Relaxed point defects in Y12Si5S28 (P3)

Each is one defect in a periodic cell, named by the atoms that it adds and removes. Nearby atoms may have rearranged, and its site needn't be the most stable one. Unless it was free, the lattice is the bulk crystal's, which may come from another functional.

One S vacancy (S83Si15Y36), relaxed in r2SCAN:
134
Lattice="9.8014 0 -11.4442 -4.9007 8.4882 -11.4442 9.8014 16.9765 -11.4442" pbc="T T T"
S 12.959 24.091 -29.91
Y 15.122 22.477 -29.622
S 14.687 19.795 -28.469
S 11.319 21.414 -28.329
S 10.071 24.574 -28.336
S 11.497 18.353 -26.971
Y 9.303 19.914 -26.902
Si 14.692 19.808 -26.378
S 9.81 22.639 -25.559
S 14.361 17.873 -25.516
S 13.187 21.062 -25.51
Y 6.83 18.139 -24.187
Y 10.3 13.895 -24.093
S 8.222 15.714 -24.093
S 11.689 16.255 -24.088
Y 16.673 18.088 -24.083
S 9.458 18.967 -24.084
Y 12.207 18.953 -24.091
S 6.79 24.753 -24.07
Si 9.811 22.64 -23.468
Si 4.899 8.485 -22.812
Si 9.771 16.981 -22.836
S 4.883 19.759 -22.785
S 9.801 11.317 -22.734
S 5.174 16.113 -22.7
S 6.418 12.935 -22.623
S 12.868 13.426 -22.612
S 14.991 16.075 -22.623
S 11.333 21.412 -22.61
S 7.986 21.943 -22.607
S 10.046 15.057 -21.564
S 7.969 17.731 -21.596
S 11.324 18.162 -21.557
S 6.437 9.678 -21.548
S 5.165 23.523 -21.546
Y 4.449 11.585 -20.988
Y 7.346 15.048 -21.033
Y 17.15 15.016 -21.039
Y 12.703 15.828 -21.012
Y 9.323 20.072 -21.018
Si 4.885 19.762 -20.66
Si 9.799 11.317 -20.626
S 9.542 9.375 -19.788
S 11.6 12.046 -19.766
S 8.259 12.503 -19.775
S 4.908 14.148 -19.833
S 14.698 14.146 -19.833
S 4.633 17.842 -19.794
S 14.436 17.875 -19.79
S 6.684 20.521 -19.821
S 3.338 20.961 -19.824
S 8.08 15.613 -18.46
S 2.034 16.151 -18.454
S 9.484 19.131 -18.457
S 6.923 7.663 -18.439
S 4.633 10.636 -18.405
S 14.36 10.634 -18.425
S 11.824 16.145 -18.447
Y 2.121 9.581 -18.131
Y 11.839 9.609 -18.083
Y 7.338 10.356 -18.085
Y 10.237 13.969 -18.073
Y 7.004 18.054 -18.121
Y 2.327 18.837 -18.108
Y 12.145 18.834 -18.129
Si 4.912 14.137 -17.714
Si 14.692 14.146 -17.72
S 0.003 11.31 -17.018
S 7.966 4.881 -16.926
S 9.81 11.28 -16.9
S 6.461 12.932 -16.884
S 3.102 13.402 -16.878
S 12.881 13.42 -16.881
S 5.182 16.072 -16.879
S 10.038 7.598 -16.836
S 5.187 6.255 -15.582
Y 2.548 6.613 -15.484
Y 12.383 6.598 -15.481
Y 7.58 7.298 -15.517
S 2.857 9.281 -15.548
S 12.522 9.283 -15.471
S 6.804 9.857 -15.471
Y 4.497 11.389 -15.499
S 0.337 14.791 -15.537
S 10.134 14.822 -15.52
Y 7.484 15.093 -15.452
Y 2.777 15.896 -15.469
Y 12.571 15.898 -15.471
S 7.729 17.767 -15.532
Si 0.006 11.316 -14.929
Si 9.792 11.096 -14.743
S 6.74 3.51 -14.081
S 9.782 5.651 -14.135
S -0.33 9.381 -14.07
S 1.851 11.997 -14.078
S 11.682 12.054 -14.074
S -1.508 12.573 -14.074
S 8.313 12.598 -14.06
S 4.892 14.133 -14.119
S 3.358 7.222 -12.661
S 6.853 7.764 -12.707
Y 1.986 9.603 -12.657
S 4.61 10.475 -12.682
Y 7.363 10.498 -12.697
Y 10.311 13.88 -12.672
S 9.476 1.995 -12.638
Y 5.413 5.406 -12.643
Y -2.485 10.47 -12.644
S 8.236 15.708 -12.608
Si 9.786 5.659 -12.046
Si 4.889 14.136 -12.03
Si 4.911 8.51 -11.406
S 4.901 2.835 -11.294
S 7.977 4.943 -11.166
S 0.317 7.599 -11.173
S 6.411 12.907 -11.175
S 6.453 9.675 -10.155
S 8.003 0.744 -10.093
S 5.171 6.583 -10.133
S 3.12 9.235 -10.135
Y 2.457 6.545 -9.553
Y -1.982 7.345 -9.57
Y 7.824 7.343 -9.581
Y 4.436 11.586 -9.545
Si 4.909 2.831 -9.185
S 0.001 5.674 -8.375
S 6.717 3.566 -8.336
S 3.373 4.036 -8.339
S 3.162 7.148 -6.977
Y 5.347 5.514 -6.669
Si -0.017 5.663 -6.261
S 1.522 4.446 -5.446
S 1.731 1.388 -4.096
Y -0.461 2.919 -4.039
